Relaxed crystal structures

SrGa2O4 (P21), relaxed in HSE06:
{"group": "P2_1", "cell": {"a": 8.554, "b": 9.032, "c": 5.321, "beta": 93.88}, "sites": [["Sr", "2a", 0.4837, 0, 0.248], ["Sr", "2a", 0.0333, 0.9926, 0.2012], ["Ga", "2a", 0.1895, 0.8295, 0.7104], ["Ga", "2a", 0.7973, 0.8404, 0.7274], ["Ga", "2a", 0.7138, 0.6694, 0.2218], ["Ga", "2a", 0.6782, 0.1696, 0.8021], ["O", "2a", 0.264, 0.1648, 0.4317], ["O", "2a", 0.7291, 0.3237, 0.5987], ["O", "2a", 0.3433, 0.4891, 0.3522], ["O", "2a", 0.2657, 0.9826, 0.9128], ["O", "2a", 0.1569, 0.2957, 0.9364], ["O", "2a", 0.2026, 0.6569, 0.8944], ["O", "2a", 0.4838, 0.2274, 0.9016], ["O", "2a", 0.9893, 0.8997, 0.6297]]}

Li2Sr(O2)2 (C2/m), relaxed in HSE06:
{"group": "C2/m", "cell": {"a": 7.779, "b": 3.383, "c": 6.186, "beta": 104.37}, "sites": [["Sr", "2a", 0, 0, 0], ["Li", "4i", 0.3399, 0, 0.3677], ["O", "4i", 0.7303, 0, 0.21], ["O", "4i", 0.58, 0, 0.3144]]}

Li2Ba(O2)2 (C2/c), relaxed in HSE06:
{"group": "C2/c", "cell": {"a": 7.717, "b": 3.526, "c": 12.985, "beta": 101.84}, "sites": [["Li", "8f", 0.1633, 0.0421, 0.0604], ["Ba", "4e", 0, 0.4682, 0.25], ["O", "8f", 0.0932, 0.0753, 0.911], ["O", "8f", 0.2452, 0.0317, 0.3655]]}

Na2Sr(O2)2 (C2/m), relaxed in HSE06:
{"group": "C2/m", "cell": {"a": 7.82, "b": 3.583, "c": 6.932, "beta": 101.27}, "sites": [["Na", "4i", 0.3185, 0, 0.3545], ["Sr", "2a", 0, 0, 0], ["O", "4i", 0.2905, 0, 0.8478], ["O", "4i", 0.4012, 0, 0.6976]]}

Rb2TeO4 (C2/m), relaxed in HSE06:
{"group": "C2/m", "cell": {"a": 13.029, "b": 6.449, "c": 8.014, "beta": 116.39}, "sites": [["Rb", "4i", 0.5113, 0, 0.2351], ["Rb", "4i", 0.8453, 0, 0.2514], ["Te", "4i", 0.1775, 0, 0.2281], ["O", "4i", 0.3311, 0, 0.3758], ["O", "4i", 0.0954, 0, 0.361], ["O", "8j", 0.1439, 0.2312, 0.0845]]}

YbAl2O4 (P21), relaxed in HSE06:
{"group": "P2_1", "cell": {"a": 8.297, "b": 8.707, "c": 5.103, "beta": 94.2}, "sites": [["Yb", "2a", 0.4727, 0, 0.263], ["Yb", "2a", 0.0251, 0.9928, 0.199], ["Al", "2a", 0.1858, 0.8354, 0.7144], ["Al", "2a", 0.7969, 0.8435, 0.7164], ["Al", "2a", 0.7099, 0.6744, 0.2096], ["Al", "2a", 0.6798, 0.1717, 0.7988], ["O", "2a", 0.2665, 0.1716, 0.4444], ["O", "2a", 0.7227, 0.32, 0.5814], ["O", "2a", 0.3372, 0.4944, 0.3611], ["O", "2a", 0.2578, 0.9892, 0.9147], ["O", "2a", 0.1691, 0.3058, 0.9446], ["O", "2a", 0.1884, 0.6702, 0.9134], ["O", "2a", 0.4892, 0.2214, 0.9037], ["O", "2a", 0.9878, 0.895, 0.6208]]}

K2Ba(O2)2 (C2/m), relaxed in HSE06:
{"group": "C2/m", "cell": {"a": 8.502, "b": 3.909, "c": 7.766, "beta": 101.41}, "sites": [["K", "4i", 0.3232, 0, 0.3517], ["Ba", "2a", 0, 0, 0], ["O", "4i", 0.2938, 0, 0.8571], ["O", "4i", 0.3989, 0, 0.7277]]}

Na2Ca(O2)2 (C2/c), relaxed in r2SCAN:
{"group": "C2/c", "cell": {"a": 7.902, "b": 3.424, "c": 13.418, "beta": 102.57}, "sites": [["Na", "8f", 0.1802, 0.0139, 0.076], ["Ca", "4e", 0, 0.53, 0.25], ["O", "8f", 0.0917, 0.0402, 0.8986], ["O", "8f", 0.1946, 0.029, 0.3179]]}

Na2Ca(O2)2 (I-42d), relaxed in r2SCAN:
{"group": "I-42d", "cell": {"a": 8.302, "c": 5.446}, "sites": [["Ca", "4a", 0, 0, 0], ["Na", "8d", 0.3111, 0.25, 0.125], ["O", "16e", 0.0367, 0.2197, 0.2565]]}

Na2Sr(O2)2 (I-42d), relaxed in r2SCAN:
{"group": "I-42d", "cell": {"a": 8.858, "c": 5.365}, "sites": [["Sr", "4a", 0, 0, 0], ["Na", "8d", 0.305, 0.25, 0.125], ["O", "16e", 0.0499, 0.2238, 0.26]]}

Na2Ca(O2)2 (I-42d), relaxed in HSE06:
{"group": "I-42d", "cell": {"a": 8.33, "c": 5.475}, "sites": [["Ca", "4a", 0, 0, 0], ["Na", "8d", 0.3111, 0.25, 0.125], ["O", "16e", 0.0358, 0.22, 0.2534]]}

Na2Ca(O2)2 (Fddd), relaxed in HSE06:
{"group": "Fddd", "origin": 2, "cell": {"a": 5.831, "b": 12.001, "c": 11.641}, "sites": [["Ca", "8a", 0.125, 0.125, 0.125], ["Na", "16g", 0.125, 0.125, 0.4103], ["O", "32h", 0.1198, 0.9854, 0.9832]]}

Na2Ca(O2)2 (P21/c), relaxed in HSE06:
{"group": "P2_1/c", "cell": {"a": 7.169, "b": 3.586, "c": 6.931, "beta": 84.28}, "sites": [["Ca", "2a", 0, 0, 0], ["Na", "4e", 0.3613, 0.1399, 0.6645], ["O", "4e", 0.1384, 0.9938, 0.3127], ["O", "4e", 0.3066, 0.8285, 0.3871]]}
